Relaxed surfaces of ZrCuGe (Pnma)

Miller indices refer to the conventional cell with roughly a = 6.6 Å, b = 4.0 Å, c = 7.4 Å. A slab's termination, or an adsorbate's site, needn't be the most stable one. Unless it was free, the lattice is the bulk crystal's, which may come from another functional.

A (210) slab with Cl added as an adsorbate (1 Cl, 12 Cu, 12 Ge and 12 Zr atoms), relaxed in RPBE with the first 18 atoms held:
37
Lattice="7.5079 0 0 0 10.4601 0 0 0 21.6833" pbc="T T F"
Ge 6.622 2.445 6.257
Ge 4.639 7.675 6.257
Zr 5.266 4.96 6.627
Zr 5.996 10.19 6.627
Cu 4.217 1.919 6.919
Cu 7.045 7.149 6.919
Cu 0.467 4.405 7.156
Cu 3.287 9.635 7.156
Ge 2.888 3.9 7.541
Ge 0.866 9.13 7.541
Zr 1.393 1.47 7.588
Zr 2.36 6.7 7.588
Ge 4.59 0.371 8.901
Ge 6.672 5.601 8.901
Zr 6.064 2.847 9.099
Zr 5.198 8.077 9.099
Cu 4.218 5.006 9.44
Cu 7.043 10.236 9.44
Cu 0.462 7.553 9.739
Cu 3.28 2.316 9.781
Zr 2.313 9.691 10.046
Zr 1.452 4.486 10.069
Ge 0.845 1.745 10.312
Ge 2.918 6.959 10.273
Zr 5.176 0.64 11.594
Zr 6.076 5.869 11.585
Ge 6.655 8.674 11.636
Ge 4.601 3.431 11.663
Cu 7.07 2.948 12.025
Cu 4.238 8.144 12.01
Cu 0.5 0.196 12.248
Cu 3.281 5.436 12.267
Zr 1.521 7.621 12.552
Ge 0.844 4.959 12.843
Zr 2.284 2.379 12.877
Ge 2.903 10.089 12.863
Cl 2.591 2.683 15.216

A (210) slab with Cl added as an adsorbate (1 Cl, 12 Cu, 12 Ge and 12 Zr atoms), relaxed in RPBE with the first 18 atoms held:
37
Lattice="7.5079 0 0 0 10.4601 0 0 0 21.6833" pbc="T T F"
Ge 6.622 2.445 6.257
Ge 4.639 7.675 6.257
Zr 5.266 4.96 6.627
Zr 5.996 10.19 6.627
Cu 4.217 1.919 6.919
Cu 7.045 7.149 6.919
Cu 0.467 4.405 7.156
Cu 3.287 9.635 7.156
Ge 2.888 3.9 7.541
Ge 0.866 9.13 7.541
Zr 1.393 1.47 7.588
Zr 2.36 6.7 7.588
Ge 4.59 0.371 8.901
Ge 6.672 5.601 8.901
Zr 6.064 2.847 9.099
Zr 5.198 8.077 9.099
Cu 4.218 5.006 9.44
Cu 7.043 10.236 9.44
Cu 3.271 2.292 9.746
Cu 0.477 7.547 9.721
Zr 1.46 4.483 10.105
Zr 2.305 9.728 10.099
Ge 0.82 1.718 10.3
Ge 2.923 6.975 10.27
Zr 5.182 0.656 11.647
Ge 4.563 3.489 11.579
Zr 6.119 5.886 11.591
Ge 6.638 8.621 11.586
Cu 7.019 3.155 11.92
Cu 4.236 8.13 12.043
Cu 3.319 5.472 12.285
Cu 0.601 10.441 12.253
Zr 2.266 2.352 12.536
Zr 1.523 7.596 12.547
Ge 0.93 4.94 12.949
Ge 2.97 10.099 12.945
Cl 6.697 1.341 13.717

A (210) slab with OH added as an adsorbate (12 Cu, 12 Ge, 1 H, 1 O and 12 Zr atoms), relaxed in RPBE with the first 18 atoms held:
38
Lattice="7.5079 0 0 0 10.4601 0 0 0 21.6833" pbc="T T F"
Ge 6.622 2.445 6.257
Ge 4.639 7.675 6.257
Zr 5.266 4.96 6.627
Zr 5.996 10.19 6.627
Cu 4.217 1.919 6.919
Cu 7.045 7.149 6.919
Cu 0.467 4.405 7.156
Cu 3.287 9.635 7.156
Ge 2.888 3.9 7.541
Ge 0.866 9.13 7.541
Zr 1.393 1.47 7.588
Zr 2.36 6.7 7.588
Ge 4.59 0.371 8.901
Ge 6.672 5.601 8.901
Zr 6.064 2.847 9.099
Zr 5.198 8.077 9.099
Cu 4.218 5.006 9.44
Cu 7.043 10.236 9.44
Cu 3.292 2.323 9.735
Cu 0.474 7.55 9.781
Zr 1.439 4.456 10.043
Zr 2.303 9.716 10.066
Ge 0.834 1.728 10.273
Ge 2.911 6.976 10.313
Zr 5.185 0.639 11.58
Ge 4.605 3.446 11.636
Zr 6.085 5.871 11.593
Ge 6.655 8.659 11.674
Cu 7.017 2.913 12.008
Cu 4.186 8.178 12.029
Cu 3.253 5.428 12.249
Cu 0.476 0.2 12.262
Zr 2.228 2.4 12.542
Ge 2.914 10.199 12.843
Ge 0.85 4.854 12.861
Zr 1.465 7.63 12.93
O 1.232 7.865 14.82
H 1.184 8.074 15.759

A (210) slab with OH added as an adsorbate (12 Cu, 12 Ge, 1 H, 1 O and 12 Zr atoms), relaxed in RPBE with the first 18 atoms held:
38
Lattice="7.5079 0 0 0 10.4601 0 0 0 21.6833" pbc="T T F"
Ge 6.622 2.445 6.257
Ge 4.639 7.675 6.257
Zr 5.266 4.96 6.627
Zr 5.996 10.19 6.627
Cu 4.217 1.919 6.919
Cu 7.045 7.149 6.919
Cu 0.467 4.405 7.156
Cu 3.287 9.635 7.156
Ge 2.888 3.9 7.541
Ge 0.866 9.13 7.541
Zr 1.393 1.47 7.588
Zr 2.36 6.7 7.588
Ge 4.59 0.371 8.901
Ge 6.672 5.601 8.901
Zr 6.064 2.847 9.099
Zr 5.198 8.077 9.099
Cu 4.218 5.006 9.44
Cu 7.043 10.236 9.44
Cu 3.273 2.297 9.734
Cu 0.481 7.54 9.72
Zr 1.461 4.49 10.108
Zr 2.3 9.727 10.109
Ge 0.823 1.723 10.298
Ge 2.926 6.976 10.274
Ge 4.566 3.503 11.565
Zr 6.129 5.878 11.594
Ge 6.648 8.609 11.582
Zr 5.21 0.661 11.674
Cu 7.027 3.161 11.931
Cu 4.237 8.138 12.05
Cu 3.323 5.476 12.296
Cu 0.604 10.437 12.291
Zr 2.29 2.362 12.517
Zr 1.523 7.586 12.544
Ge 0.935 4.919 12.982
Ge 2.971 10.115 12.968
O 6.61 1.265 13.19
H 6.464 1.324 14.147

A (210) slab (12 Cu, 12 Ge and 12 Zr atoms), relaxed in RPBE with the first 18 atoms held:
36
Lattice="7.5079 0 0 0 10.4601 0 0 0 21.6833" pbc="T T F"
Ge 6.622 2.445 6.257
Ge 4.639 7.675 6.257
Zr 5.266 4.96 6.627
Zr 5.996 10.19 6.627
Cu 4.217 1.919 6.919
Cu 7.045 7.149 6.919
Cu 0.467 4.405 7.156
Cu 3.287 9.635 7.156
Ge 2.888 3.9 7.541
Ge 0.866 9.13 7.541
Zr 1.393 1.47 7.588
Zr 2.36 6.7 7.588
Ge 4.59 0.371 8.901
Ge 6.672 5.601 8.901
Zr 6.064 2.847 9.099
Zr 5.198 8.077 9.099
Cu 4.218 5.006 9.44
Cu 7.043 10.236 9.44
Cu 3.288 2.325 9.747
Cu 0.465 7.555 9.747
Zr 1.443 4.486 10.082
Zr 2.311 9.716 10.082
Ge 0.835 1.732 10.281
Ge 2.919 6.962 10.281
Zr 5.151 0.636 11.594
Ge 4.622 3.434 11.647
Zr 6.11 5.866 11.594
Ge 6.639 8.664 11.647
Cu 7.043 2.927 12.029
Cu 4.219 8.158 12.029
Cu 0.464 0.187 12.265
Cu 3.29 5.416 12.265
Zr 2.244 2.372 12.557
Zr 1.51 7.602 12.557
Ge 0.884 4.89 12.924
Ge 2.87 10.119 12.924
